Relaxed structures from a DFT study of these cases:
- an O vacancy with added N near the interface of amorphous HfO2 on amorphous In3GaZn2O8
- an O vacancy near the interface of amorphous HfO2 on amorphous In3GaZn2O8

They can include metastable forms and reference structures, such as a clean host or a free molecule. Learned potentials proposed many of the starting structures, and made any amorphous part.

A periodic cell (Ga10Hf40In30NO159Zn20, charge +1), relaxed in r2SCAN:
260
Lattice="11 0 0 0 11 0 0 0 26.6804" pbc="T T T"
N 2.746 0.271 0.174
O 4.392 5.74 0.329
In 1.785 9.27 0.315
O 4.243 0.2 0.558
Ga 0.848 4.083 0.73
O 3.586 8.271 0.727
O 10.485 5.398 0.887
In 9.691 1.816 1.006
Zn 4.89 2.05 1.149
O 0.425 7.785 1.139
O 6.79 9.913 1.252
O 7.031 5.292 1.428
Zn 6.856 7.348 1.393
O 8.803 7.436 1.623
In 9.799 9.317 1.84
O 0.566 2.638 1.934
O 1.947 5.06 1.96
O 0.756 10.181 2.029
In 3.695 6.507 2.101
In 4.836 9.555 2.067
In 1.862 0.97 2.152
Zn 7.207 0.459 2.296
In 8.895 5.272 2.349
O 9.186 0.259 2.447
Ga 0.765 6.454 2.427
O 6.403 2.288 2.468
Zn 5.971 4.151 2.529
O 3.541 2.21 2.569
O 9.124 3.172 2.773
O 5.411 7.612 2.768
O 3.159 10.411 3.106
O 2.156 7.332 3.29
Zn 3.015 3.871 3.373
O 4.614 5.046 3.488
O 5.799 10.775 3.626
O 10.509 5.92 3.653
In 1.586 9.214 3.819
Zn 4.264 0.902 3.943
Zn 7.723 2.443 3.985
In 10.972 3.411 4.018
O 10.303 9.053 3.961
O 7.888 5.624 4.242
O 0.674 1.288 4.263
In 9.945 0.098 4.535
In 5.761 6.613 4.693
In 9.222 7.366 4.707
O 1.817 4.004 4.827
O 7.277 8.125 4.875
O 8.034 0.721 4.956
In 6.644 9.967 5.38
O 3.476 1.392 5.569
O 7.019 3.109 5.68
O 9.765 3.674 5.659
O 3.838 6.937 5.708
Ga 8.062 4.662 5.88
O 1.857 9.266 5.856
In 1.522 1.176 6.268
In 2.601 5.298 6.27
O 6.312 5.529 6.376
O 4.749 9.732 6.389
O 10.669 0.042 6.531
O 9.877 7.94 6.58
Ga 3.383 8.473 6.614
Zn 5.477 3.594 6.899
Ga 4.242 0.429 6.969
In 7.627 1.458 6.982
Zn 0.297 9.163 7.022
O 7.499 10.38 7.231
O 5.569 1.583 7.438
O 3.816 4.257 7.532
O 8.803 5.323 7.469
O 0.99 5.567 7.492
In 10.569 3.999 7.69
O 2.704 0.305 7.935
O 0.844 2.282 7.94
Ga 9.127 7.06 7.971
O 9.083 2.344 8.096
Zn 6.352 6.068 8.193
O 2.882 8.083 8.346
In 10.302 0.583 8.581
O 6.331 4.084 8.81
O 7.519 7.573 8.762
O 0.488 9.765 8.886
Zn 1.454 6.733 9.008
In 7.022 9.694 9.115
O 10.403 7.035 9.305
Zn 2.116 1.956 9.382
Zn 5.427 1.332 9.462
In 4.312 4.465 9.592
In 2.62 9.813 9.554
O 4.972 10.397 9.598
O 7.296 1.214 9.71
O 9.05 10.039 9.75
In 8.017 3.375 9.769
O 10.047 4.256 9.814
O 5.274 6.427 9.836
O 3.98 2.446 9.897
O 2.642 5.656 10.25
Ga 10.501 8.806 10.283
O 10.438 1.213 10.53
O 1.326 8.021 10.732
O 2.309 0.471 10.764
Ga 9.801 5.92 10.8
In 7.007 7.075 11.018
In 3.753 7.221 11.078
O 1.655 2.978 11.203
O 8.004 5.27 11.173
O 6.637 9.101 11.181
In 8.535 0.579 11.264
O 9.162 7.673 11.353
In 10.608 3.046 11.602
O 3.537 9.17 11.609
Ga 5.145 10.14 11.573
O 8.498 2.703 11.779
Zn 0.762 0.394 11.869
In 3.561 1.931 11.948
O 4.061 4.088 12.087
In 2.033 4.806 12.124
O 10.804 9.704 12.098
O 5.438 0.904 12.229
O 10.871 5.256 12.195
O 5.377 6.782 12.537
In 1.345 8.357 12.808
Zn 8.065 4.229 12.908
O 8.067 10.707 13.047
In 9.131 8.809 13.123
O 10.814 1.523 13.164
O 2.572 6.599 13.224
Ga 4.991 5.118 13.256
O 2.609 1.003 13.582
O 5.206 9.866 13.675
O 6.405 4.109 13.786
O 10.71 7.523 13.903
O 1.231 3.939 13.97
Zn 5.867 8.058 13.978
O 7.717 7.7 14.068
Hf 6.369 0.426 14.214
Zn 3.384 10.374 14.34
O 9.207 4.615 14.419
Hf 10.988 5.606 14.393
Zn 9.778 0.731 14.679
Hf 1.184 2.044 14.696
O 2.241 8.779 14.701
O 4.329 5.298 14.999
O 5.208 1.939 15.08
Hf 3.15 6.984 15.346
O 8.088 0.419 15.404
O 0.48 10.953 15.382
Zn 8.301 6.715 15.558
O 10.43 2.433 15.676
O 4.903 7.983 15.668
Hf 5.833 3.898 15.754
O 1.501 5.918 15.855
O 2.472 2.398 16.225
O 5.856 10.767 16.171
O 10.01 5.963 16.275
O 3.112 10.736 16.294
O 7.495 2.798 16.369
Hf 9.254 3.875 16.428
O 6.977 5.442 16.376
Hf 1.365 9.74 16.648
Hf 4.35 1.214 16.832
O 7.658 7.944 17.046
Hf 5.831 8.941 17.188
Hf 7.807 0.916 17.318
O 4.682 3.413 17.339
O 2.533 7.831 17.306
O 10.817 8.294 17.381
O 0.146 4.113 17.6
Hf 0.657 6.424 17.669
O 9.504 10.674 17.667
Hf 2.024 3.32 17.913
O 8.627 4.635 18.23
O 5.961 1.278 18.304
O 9.248 2.067 18.262
Hf 7.082 6.021 18.34
Hf 9.055 8.799 18.336
O 5.316 7.38 18.404
O 4.506 9.901 18.517
O 7.245 10.029 18.51
O 1.3 10.655 18.473
O 3.37 1.885 18.66
O 2.208 5.186 18.724
O 0.898 2.123 19.12
Hf 10.495 0.552 19.23
Hf 3.598 8.137 19.299
Hf 5.254 3.001 19.409
Hf 10.057 3.666 19.425
O 5.991 4.823 19.358
O 10.688 5.862 19.51
O 8.361 7.171 19.482
O 1.48 7.704 19.726
Hf 2.52 0.643 20.049
O 9.996 9.464 20.038
Hf 5.942 10.713 20.023
O 6.823 2.427 20.51
Hf 1.543 5.772 20.637
O 4.536 1.045 20.691
O 9.832 1.926 20.718
O 3.641 6.62 20.667
O 2.76 9.677 20.706
O 8.743 4.473 20.758
O 5.164 9.043 20.887
O 0.665 0.162 20.993
O 0.515 3.986 21.021
O 4.275 3.69 21.098
Hf 9.318 6.328 21.127
Hf 0.74 9.059 21.182
O 7.399 10.692 21.354
O 2.318 1.895 21.683
O 0.124 6.964 21.894
Hf 0.34 2.142 22.045
Hf 7.503 3.451 21.998
O 8.063 7.607 22.065
Hf 4.42 5.476 22.177
O 6.429 5.172 22.363
O 2.29 5.627 22.531
Hf 3.982 9.076 22.524
Hf 4.174 2.144 22.57
Hf 8.303 9.529 22.581
O 2.019 8.543 22.804
O 10.312 9.39 22.829
O 4.3 10.991 23.036
O 8.855 5.374 23.093
O 4.91 7.338 23.249
O 6.198 2.302 23.275
O 8.898 2.607 23.317
O 4.044 4.014 23.584
O 0.542 0.724 23.695
O 0.434 3.295 23.779
Hf 7.233 6.604 23.772
Hf 1.381 6.866 23.808
O 7.3 8.697 24.152
O 8.634 10.896 24.255
O 3.144 1.772 24.444
Hf 9.714 4.229 24.537
Hf 7.554 1.728 24.726
Hf 10.559 10.26 24.702
O 3.803 9.169 24.806
O 10.966 5.902 24.911
O 5.743 5.709 24.962
O 2.854 6.299 25.025
Hf 4.118 0.107 25.103
O 6.11 0.224 25.192
Hf 1.193 1.988 25.189
O 0.611 8.494 25.259
O 8.046 3.54 25.505
Hf 3.9 4.354 25.545
O 8.426 6.327 25.465
Hf 4.534 7.38 25.595
Hf 7.374 9.813 25.972
O 0.207 0.482 26.232
O 10.614 3.09 26.189
O 2.195 3.552 26.246
O 5.278 3.112 26.315
Zn 6.737 4.677 26.315
Hf 10.064 7.101 26.33
O 9.351 9.194 26.304
O 6.246 8.097 26.367
O 8.13 0.962 26.597

A periodic cell (Ga10Hf40In30NO159Zn20, charge +3, net moment 2 μB), relaxed in HSE06:
260
Lattice="11 0 0 0 11 0 0 0 26.6804" pbc="T T T"
O 6.12 8.475 0.035
In 1.689 9.282 0.18
O 4.339 5.816 0.306
Ga 0.769 4.084 0.737
O 3.466 8.339 0.699
N 5.176 0.221 0.87
In 9.632 1.74 0.901
O 10.476 5.464 0.911
O 6.357 10.866 1.015
O 0.345 7.839 1.097
Zn 5.083 2.375 1.32
O 7.002 5.261 1.426
Zn 6.813 7.238 1.386
O 8.731 7.503 1.625
In 9.803 9.339 1.765
In 1.934 0.957 1.918
O 0.599 2.55 1.862
O 0.76 10.232 1.884
O 1.847 5.05 2.012
In 3.598 6.416 2.091
In 4.621 9.366 2.186
In 8.88 5.266 2.312
O 9.065 0.206 2.38
Ga 0.673 6.494 2.389
O 3.546 2.174 2.509
O 9.197 3.162 2.627
O 6.387 2.368 2.792
O 5.328 7.536 2.776
Zn 7.221 0.587 2.907
Zn 6.199 4.288 2.941
O 3.088 10.464 3.031
O 2.091 7.407 3.188
Zn 3 3.81 3.378
O 4.524 5.041 3.509
O 10.374 6.055 3.639
O 5.735 10.538 3.639
In 1.51 9.277 3.753
Zn 4.253 0.881 3.917
In 0.015 3.252 3.942
O 10.302 9.12 3.898
O 7.613 5.311 4.106
Zn 8.053 2.664 4.206
O 0.647 1.199 4.27
In 9.909 0.094 4.563
In 5.623 6.587 4.725
In 9.248 7.454 4.691
O 1.772 3.954 4.807
O 7.271 8.014 4.799
O 7.966 0.677 4.892
O 9.602 3.497 5.427
In 6.601 9.812 5.446
O 3.466 1.272 5.567
O 3.716 6.894 5.681
O 6.961 3.078 5.831
O 1.809 9.293 5.783
Ga 7.913 4.685 5.897
In 1.511 1.066 6.269
In 2.547 5.219 6.282
O 6.292 5.616 6.397
O 4.71 9.629 6.387
O 10.619 0.013 6.536
O 9.841 7.966 6.571
Ga 3.279 8.436 6.581
Ga 4.215 0.329 6.996
In 7.56 1.403 7.042
Zn 5.418 3.495 7.001
Zn 0.291 9.154 7.032
O 7.467 10.329 7.218
O 8.903 5.312 7.301
O 5.514 1.496 7.466
O 0.938 5.474 7.476
O 3.811 4.292 7.561
In 10.53 3.916 7.658
O 2.669 0.21 7.936
O 0.841 2.234 7.895
Ga 9.126 7.019 7.944
O 9.081 2.309 8.04
Zn 6.258 6.071 8.232
O 2.747 8.065 8.287
In 10.274 0.562 8.58
O 7.517 7.513 8.732
O 6.311 4.092 8.822
O 0.431 9.753 8.891
Zn 1.419 6.672 9.005
In 7.015 9.6 9.117
O 10.385 7.002 9.285
Zn 2.097 1.916 9.375
Zn 5.41 1.277 9.505
In 4.281 4.446 9.638
In 2.546 9.741 9.583
O 5.022 10.346 9.568
O 7.3 1.274 9.672
O 9.001 10.036 9.74
In 7.993 3.367 9.77
O 9.991 4.234 9.769
O 3.963 2.425 9.888
O 5.235 6.407 9.884
O 2.618 5.652 10.263
Ga 10.462 8.786 10.285
O 10.403 1.198 10.515
O 1.283 8.036 10.737
O 2.286 0.436 10.754
Ga 9.775 5.897 10.784
In 6.974 7.027 11.054
In 8.495 0.583 11.236
O 1.634 2.956 11.182
O 7.989 5.253 11.171
In 3.732 7.171 11.17
O 6.626 9.039 11.176
O 9.144 7.652 11.326
O 3.538 9.142 11.546
In 10.593 3.027 11.572
Ga 5.144 10.095 11.555
Zn 0.725 0.379 11.849
O 8.497 2.692 11.767
In 3.541 1.894 11.929
O 4.041 4.07 12.07
In 2.012 4.772 12.115
O 10.765 9.693 12.1
O 5.418 0.868 12.181
O 10.855 5.217 12.161
O 5.374 6.755 12.573
In 1.293 8.337 12.811
Zn 8.052 4.198 12.909
O 8.023 10.692 12.996
In 9.089 8.799 13.084
O 10.835 1.533 13.155
O 2.584 6.602 13.174
Ga 4.97 5.083 13.256
O 2.639 1.01 13.594
O 5.191 9.852 13.658
O 6.388 4.089 13.779
O 10.674 7.494 13.862
O 1.242 3.951 13.957
Zn 5.858 8.051 14.021
O 7.711 7.714 14.073
Hf 6.369 0.398 14.194
O 9.195 4.607 14.408
Hf 10.969 5.59 14.364
Zn 3.381 10.361 14.364
Zn 9.805 0.758 14.684
Hf 1.204 2.048 14.68
O 2.218 8.774 14.684
O 4.33 5.293 14.996
O 5.224 1.929 15.068
Hf 3.16 6.986 15.32
O 0.531 -0.001 15.389
O 8.106 0.394 15.364
Zn 8.286 6.719 15.556
O 10.449 2.453 15.664
Hf 5.847 3.893 15.745
O 4.886 7.999 15.708
O 1.494 5.942 15.811
O 2.49 2.38 16.227
O 10.006 5.948 16.25
O 5.862 10.751 16.166
O 7.509 2.783 16.34
O 3.162 10.683 16.349
Hf 9.249 3.873 16.414
O 6.997 5.416 16.384
Hf 1.355 9.752 16.65
Hf 4.36 1.225 16.797
O 7.654 7.926 17.062
Hf 7.845 0.903 17.275
O 4.697 3.423 17.345
O 2.533 7.815 17.291
O 10.834 8.273 17.32
Hf 5.859 8.955 17.253
O 0.154 4.123 17.586
Hf 0.623 6.383 17.617
O 9.567 10.674 17.642
Hf 2.014 3.293 17.91
O 8.656 4.633 18.22
O 5.97 1.291 18.258
O 9.245 2.048 18.272
Hf 7.092 6.002 18.348
Hf 9.091 8.805 18.3
O 5.315 7.31 18.384
O 7.288 10.066 18.456
O 1.378 10.616 18.497
O 3.386 1.872 18.659
O 2.207 5.184 18.697
O 4.649 9.791 18.752
O 0.885 2.097 19.076
Hf 3.524 8.064 19.155
Hf 10.504 0.521 19.265
Hf 5.223 2.982 19.38
Hf 10.078 3.659 19.407
O 6.11 4.736 19.433
O 10.699 5.87 19.505
O 8.364 7.178 19.465
O 1.489 7.71 19.738
O 10.154 9.388 19.922
Hf 2.609 0.571 20.044
Hf 6.223 10.994 20.087
O 6.802 2.224 20.46
Hf 1.551 5.776 20.603
O 3.693 6.653 20.602
O 4.56 1.072 20.723
O 9.896 1.95 20.713
O 2.976 9.593 20.739
O 8.758 4.474 20.754
O 8.012 10.848 20.932
O 0.752 0.125 20.988
O 0.548 3.998 20.992
O 4.307 3.726 21.093
Hf 9.33 6.352 21.108
Hf 0.753 9.042 21.192
O 2.334 1.934 21.601
O 5.863 9.632 21.642
Hf 7.451 3.43 21.872
O 0.145 6.981 21.887
Hf 0.393 2.157 22.006
O 8.026 7.617 22.032
Hf 4.432 5.544 22.143
O 6.441 5.16 22.39
Hf 8.006 9.585 22.401
O 2.317 5.667 22.499
Hf 4.108 2.237 22.576
Hf 4.062 9.189 22.574
O 10.123 9.395 22.724
O 2.022 8.596 22.843
O 4.012 0.134 23.112
O 8.917 5.457 23.061
O 6.145 2.307 23.167
O 8.798 2.681 23.248
O 4.87 7.358 23.194
O 4.079 4.121 23.599
O 0.541 0.712 23.665
Hf 7.264 6.593 23.714
O 0.362 3.272 23.763
Hf 1.383 6.905 23.756
O 8.455 10.882 24.08
O 7.149 8.653 24.2
O 3.102 1.953 24.509
Hf 9.681 4.27 24.502
Hf 10.426 10.276 24.532
Hf 7.496 1.794 24.625
O 3.894 9.252 24.788
O 10.976 5.934 24.905
O 5.8 5.899 25.037
O 2.875 6.415 25.02
Hf 4.031 0.234 25.114
O 6.013 0.309 25.085
Hf 1.094 1.979 25.2
O 0.519 8.559 25.198
O 7.986 3.579 25.442
O 8.423 6.322 25.443
Hf 3.788 4.409 25.538
Hf 4.56 7.455 25.592
Hf 7.34 9.882 25.778
O 10.92 0.545 26.137
O 10.547 3.153 26.188
O 2.107 3.599 26.243
O 9.238 9.207 26.235
O 5.202 3.204 26.335
Zn 6.681 4.676 26.314
Hf 10.028 7.132 26.274
O 8.127 0.936 26.39
O 2.512 0.281 26.552

A periodic cell (Ga10Hf40In30NO159Zn20, charge +2, net moment 1 μB), relaxed in HSE06:
260
Lattice="11 0 0 0 11 0 0 0 26.6804" pbc="T T T"
In 1.717 9.292 0.209
O 4.35 5.848 0.315
N 3.046 0.386 0.352
O 4.379 0.358 0.597
Ga 0.855 4.039 0.725
O 3.54 8.414 0.73
O 10.484 5.348 0.845
In 9.562 1.94 1.103
O 0.421 7.786 1.12
Zn 4.967 2.209 1.289
O 6.779 9.995 1.258
O 7.065 5.3 1.412
Zn 6.861 7.333 1.358
O 8.813 7.47 1.593
In 9.846 9.337 1.818
O 1.953 5.064 1.929
O 0.566 2.626 1.953
O 0.832 10.198 1.962
In 3.704 6.554 2.096
In 4.876 9.557 2.118
In 1.878 1.004 2.273
In 8.923 5.328 2.337
Ga 0.785 6.458 2.399
O 9.223 0.273 2.454
Zn 7.228 0.425 2.45
O 6.505 2.334 2.527
O 3.573 2.231 2.66
Zn 6.093 4.225 2.651
O 9.155 3.233 2.792
O 5.421 7.626 2.757
O 3.194 10.421 3.123
O 2.167 7.339 3.261
Zn 3.048 3.934 3.376
O 4.643 5.098 3.477
O 10.508 5.986 3.62
O 5.805 10.763 3.696
In 1.615 9.211 3.788
O 10.337 9.079 3.926
Zn 4.27 0.894 4.022
In 0.015 3.416 4.046
Zn 7.806 2.477 4.062
O 7.889 5.62 4.222
O 0.701 1.28 4.282
In 9.969 0.095 4.554
In 5.751 6.646 4.713
In 9.232 7.394 4.689
O 1.83 4.084 4.804
O 7.288 8.14 4.842
O 8.063 0.716 4.964
In 6.656 9.949 5.437
O 3.471 1.353 5.642
O 9.771 3.673 5.634
O 7.041 3.122 5.724
O 3.827 6.951 5.705
O 1.856 9.283 5.822
Ga 8.066 4.687 5.884
In 1.537 1.093 6.315
In 2.607 5.309 6.298
O 6.336 5.565 6.367
O 4.76 9.719 6.414
O 10.675 0.026 6.534
O 9.88 7.92 6.561
Ga 3.369 8.486 6.612
Zn 5.497 3.592 6.942
Ga 4.261 0.401 7.046
In 7.629 1.458 7.008
Zn 0.303 9.146 7.019
O 7.515 10.389 7.25
O 5.583 1.579 7.447
O 3.85 4.311 7.543
O 8.834 5.31 7.455
O 0.995 5.53 7.507
In 10.578 3.971 7.687
O 0.858 2.254 7.933
O 2.708 0.246 7.975
Ga 9.144 7.04 7.964
O 9.111 2.327 8.077
Zn 6.341 6.068 8.2
O 2.827 8.091 8.319
In 10.295 0.575 8.591
O 7.533 7.561 8.743
O 6.341 4.097 8.824
O 0.452 9.757 8.883
Zn 1.454 6.716 9.025
In 7.042 9.658 9.121
O 10.403 7.029 9.307
Zn 2.117 1.935 9.398
Zn 5.46 1.351 9.493
In 4.31 4.468 9.606
In 2.565 9.77 9.588
O 5.055 10.415 9.569
O 7.331 1.294 9.721
In 8.035 3.389 9.767
O 10.044 4.25 9.803
O 5.267 6.42 9.849
O 9.033 10.054 9.765
O 3.984 2.454 9.896
O 2.65 5.666 10.273
Ga 10.479 8.805 10.291
O 10.44 1.208 10.53
O 1.308 8.051 10.741
O 2.309 0.452 10.773
Ga 9.8 5.913 10.799
In 7 7.051 11.01
In 3.772 7.193 11.136
O 1.656 2.975 11.201
O 8.01 5.272 11.169
O 6.636 9.061 11.178
In 8.536 0.607 11.264
O 9.157 7.667 11.342
O 3.573 9.157 11.534
Ga 5.163 10.135 11.535
In 10.619 3.04 11.59
O 8.528 2.719 11.779
Zn 0.753 0.384 11.876
In 3.557 1.923 11.938
O 4.049 4.079 12.092
In 2.032 4.794 12.127
O 10.786 9.695 12.113
O 5.428 0.894 12.204
O 10.875 5.243 12.184
O 5.394 6.754 12.547
In 1.294 8.32 12.815
Zn 8.049 4.217 12.908
O 8.042 10.707 13.014
In 9.102 8.81 13.098
O 10.824 1.53 13.164
O 2.592 6.608 13.192
Ga 4.979 5.099 13.265
O 2.617 1.015 13.576
O 5.194 9.872 13.665
O 6.388 4.085 13.783
O 10.678 7.496 13.886
O 1.236 3.947 13.963
Zn 5.864 8.065 13.964
O 7.717 7.744 14.096
Hf 6.363 0.422 14.194
Zn 3.371 10.371 14.33
O 9.182 4.619 14.422
Hf 10.966 5.586 14.385
Zn 9.789 0.753 14.697
Hf 1.193 2.046 14.685
O 2.218 8.774 14.679
O 4.32 5.296 15.001
O 5.201 1.926 15.078
Hf 3.139 6.985 15.338
O 8.082 0.43 15.376
O 0.492 10.972 15.394
Zn 8.287 6.708 15.553
O 10.44 2.46 15.658
Hf 5.825 3.888 15.75
O 4.887 7.985 15.654
O 1.483 5.924 15.832
O 2.466 2.39 16.233
O 5.871 10.775 16.18
O 10.001 5.949 16.272
O 3.118 10.726 16.29
O 7.481 2.789 16.366
Hf 9.236 3.867 16.425
O 6.968 5.428 16.375
Hf 1.368 9.739 16.642
Hf 4.342 1.218 16.827
O 7.635 7.926 17.056
Hf 5.814 8.935 17.175
Hf 7.78 0.901 17.293
O 4.689 3.387 17.335
O 2.516 7.826 17.288
O 10.803 8.291 17.375
O 0.127 4.108 17.605
Hf 0.638 6.42 17.643
O 9.468 10.665 17.657
Hf 1.996 3.311 17.911
O 9.245 2.061 18.223
O 8.608 4.631 18.225
O 5.946 1.266 18.32
Hf 7.061 6.016 18.334
Hf 9.037 8.789 18.324
O 5.298 7.372 18.392
O 4.494 9.882 18.513
O 7.221 10.015 18.505
O 1.284 10.655 18.467
O 3.359 1.898 18.67
O 2.189 5.178 18.71
O 0.891 2.114 19.133
Hf 10.476 0.547 19.204
O 5.97 4.814 19.348
Hf 3.601 8.121 19.303
Hf 5.239 2.995 19.408
Hf 10.024 3.663 19.405
O 10.671 5.874 19.496
O 8.341 7.168 19.482
O 1.484 7.698 19.723
Hf 2.49 0.653 20.044
O 9.986 9.463 20.016
Hf 5.907 10.697 20
O 6.79 2.432 20.533
Hf 1.525 5.767 20.614
O 4.507 1.031 20.699
O 9.798 1.92 20.676
O 3.628 6.602 20.675
O 2.733 9.685 20.707
O 8.719 4.471 20.755
O 5.113 9.017 20.87
O 0.639 0.164 20.975
O 0.481 3.992 20.99
O 4.277 3.679 21.128
Hf 9.304 6.318 21.104
Hf 0.724 9.053 21.148
O 7.345 10.649 21.348
O 2.299 1.875 21.716
O 0.112 6.945 21.88
Hf 0.296 2.152 21.994
Hf 7.464 3.475 22
O 8.052 7.58 22.074
Hf 4.38 5.466 22.198
O 6.393 5.191 22.382
O 2.269 5.595 22.514
Hf 3.94 9.079 22.501
Hf 4.168 2.132 22.564
Hf 8.268 9.505 22.566
O 1.985 8.535 22.794
O 10.294 9.349 22.79
O 8.827 5.341 23.101
O 4.339 10.972 23.058
O 6.195 2.303 23.302
O 8.881 2.616 23.29
O 4.846 7.372 23.276
O 0.32 0.797 23.635
O 4.017 3.984 23.619
O 0.418 3.316 23.746
Hf 7.231 6.596 23.777
Hf 1.343 6.838 23.775
O 7.298 8.682 24.166
O 8.63 10.856 24.216
O 3.117 1.69 24.475
Hf 9.707 4.212 24.525
Hf 10.554 10.197 24.622
Hf 7.608 1.704 24.685
O 3.699 9.205 24.848
O 10.959 5.847 24.903
O 5.728 5.743 24.974
O 2.84 6.31 25.004
Hf 4.184 0.089 25.095
Hf 1.171 1.964 25.094
O 6.16 0.227 25.195
O 0.556 8.383 25.205
O 8.06 3.508 25.528
O 8.423 6.336 25.46
Hf 3.854 4.414 25.557
Hf 4.513 7.419 25.578
O 0.711 0.132 26.028
Hf 7.41 9.82 25.989
O 10.621 2.918 26.189
O 2.166 3.523 26.209
Zn 6.723 4.657 26.304
Hf 10.074 7.082 26.309
O 9.392 9.214 26.294
O 5.217 3.215 26.405
O 6.202 8.161 26.389
O 8.273 0.928 26.528
